Relaxed point defects in InGaSc6 (Fm-3m)

Each is one defect in a periodic cell, named by the atoms that it adds and removes. Nearby atoms may have rearranged, and its site needn't be the most stable one. Unless it was free, the lattice is the bulk crystal's, which may come from another functional.

One Sc vacancy (Ga6In6Sc35, net moment 19.2 μB), relaxed in r2SCAN:
47
Lattice="8.9227 -4.4613 4.4613 17.8454 0 0 13.384 -4.4613 17.8454" pbc="T T T"
Sc 4.461 -2.2 2.261
Sc 13.384 -2.178 2.284
Ga 13.347 -4.435 4.487
Ga 22.344 -4.435 4.487
Sc 6.819 -2.212 4.5
Sc 11.022 -2.215 4.504
Sc 15.624 -2.225 4.463
Sc 20.068 -2.22 4.46
Sc 15.623 -4.463 6.702
Sc 20.067 -4.46 6.698
Sc 11.026 -4.422 6.711
Sc 24.668 -4.419 6.708
Sc 13.341 -2.231 6.693
Sc 17.845 -2.231 6.692
Sc 22.35 -2.23 6.691
Ga 17.848 -4.374 8.835
In 13.384 -4.461 8.923
In 22.307 -4.461 8.923
Sc 6.823 -2.246 8.88
Sc 11.026 -2.25 8.884
Sc 15.623 -2.241 8.924
Sc 20.067 -2.237 8.921
Ga 26.765 -4.549 9.01
Sc 15.742 -4.5 11.134
Sc 19.945 -4.504 11.138
Sc 24.547 -4.463 11.147
Sc 28.991 -4.46 11.143
Ga 13.421 -4.487 13.358
Ga 22.27 -4.487 13.358
In 26.768 -4.45 13.395
In 17.845 -4.407 13.438
Sc 22.307 -6.722 15.584
Sc 31.229 -6.745 15.562
Sc 26.776 -6.62 15.636
Sc 15.615 -4.461 15.615
Sc 20.064 -4.473 15.603
Sc 24.537 -4.461 15.615
Sc 29.011 -4.45 15.626
Sc 17.837 -6.671 15.687
Sc 20.076 -6.692 17.845
Sc 24.55 -6.704 17.834
Sc 28.999 -6.692 17.845
In 22.307 -4.472 17.834
In 31.229 -4.515 17.792
Sc 33.448 -6.68 17.857
Sc 22.315 -6.714 20.004
Sc 31.221 -6.764 20.055

One In vacancy (Ga6In5Sc36, net moment 24.8 μB), relaxed in r2SCAN:
47
Lattice="8.9227 -4.4613 4.4613 17.8454 0 0 13.384 -4.4613 17.8454" pbc="T T T"
Ga 4.434 -0.002 0.002
In 8.923 0 0
Sc 4.461 -2.231 2.231
Sc 8.922 -2.221 2.221
Sc 13.384 -2.231 2.231
Sc 17.846 -2.241 2.241
Ga 22.334 -4.459 4.459
Sc 6.682 -2.222 4.462
Sc 11.16 -2.224 4.461
Sc 15.616 -2.228 4.457
Sc 20.076 -2.228 4.459
Sc 11.163 -4.461 6.7
Sc 15.614 -4.464 6.695
Sc 20.075 -4.465 6.695
Sc 24.53 -4.462 6.699
Sc 8.923 -2.226 6.697
Sc 13.38 -2.231 6.689
Sc 17.845 -2.233 6.69
Sc 22.31 -2.234 6.692
In 13.384 -4.454 8.93
Ga 17.846 -4.491 8.923
In 22.307 -4.462 8.922
Ga 26.768 -4.461 8.893
Sc 6.692 -2.231 8.923
Sc 11.151 -2.232 8.919
Sc 15.615 -2.231 8.923
Sc 11.153 -4.461 11.153
Sc 15.617 -4.465 11.152
Sc 20.076 -4.461 11.153
Sc 24.535 -4.457 11.155
Sc 29.001 -6.691 13.388
Ga 13.384 -4.462 13.414
In 17.845 -4.461 13.385
In 26.768 -4.469 13.377
Ga 22.306 -4.432 13.384
Sc 17.842 -6.689 15.615
Sc 22.307 -6.69 15.617
Sc 26.772 -6.692 15.618
Sc 31.229 -6.697 15.61
Sc 15.622 -4.461 15.608
Sc 20.077 -4.457 15.612
Sc 24.538 -4.459 15.612
Sc 28.989 -4.462 15.606
Sc 20.076 -6.695 17.848
Sc 24.536 -6.695 17.849
Sc 28.992 -6.699 17.846
Sc 33.47 -6.7 17.845

One Ga vacancy (Ga5In6Sc36, net moment 24.8 μB), relaxed in r2SCAN:
47
Lattice="8.9227 -4.4613 4.4613 17.8454 0 0 13.384 -4.4613 17.8454" pbc="T T T"
Sc 4.462 -2.219 2.238
Sc 13.383 -2.223 2.242
Sc 17.845 -2.18 2.281
Ga 22.307 -4.448 4.475
Sc 6.692 -2.231 4.461
Sc 11.141 -2.235 4.455
Sc 15.615 -2.231 4.461
Sc 20.088 -2.226 4.467
Sc 13.384 -2.281 6.642
Sc 11.153 -4.461 6.692
Sc 15.627 -4.467 6.687
Sc 20.076 -4.461 6.692
Sc 24.525 -4.455 6.697
Sc 8.922 -2.242 6.685
Sc 17.846 -2.238 6.681
Sc 22.307 -2.222 6.7
Ga 17.845 -4.475 8.909
In 22.302 -4.458 8.946
Ga 26.768 -4.46 8.924
In 13.389 -4.438 8.927
Sc 11.107 -2.281 8.924
Sc 15.668 -2.287 8.92
Sc 20.022 -4.464 11.097
Sc 24.584 -4.46 11.103
Sc 15.627 -4.468 11.156
Sc 28.991 -4.463 11.159
Sc 15.622 -6.686 13.383
Sc 28.986 -6.689 13.378
Ga 13.384 -4.461 13.384
In 17.873 -4.46 13.383
In 26.74 -4.462 13.385
Sc 17.845 -6.692 15.615
Sc 26.768 -6.692 15.615
Sc 31.225 -6.63 15.553
Sc 15.622 -4.46 15.609
Sc 28.986 -4.455 15.612
Sc 22.311 -6.754 15.677
Sc 20.03 -4.463 15.665
Sc 24.591 -4.459 15.671
Sc 20.069 -6.698 17.847
Sc 28.945 -6.636 17.848
Sc 33.506 -6.642 17.844
Ga 17.845 -4.462 17.845
In 22.311 -4.465 17.822
In 31.225 -4.485 17.842
Sc 24.55 -6.695 17.852
Sc 22.307 -6.7 20.068
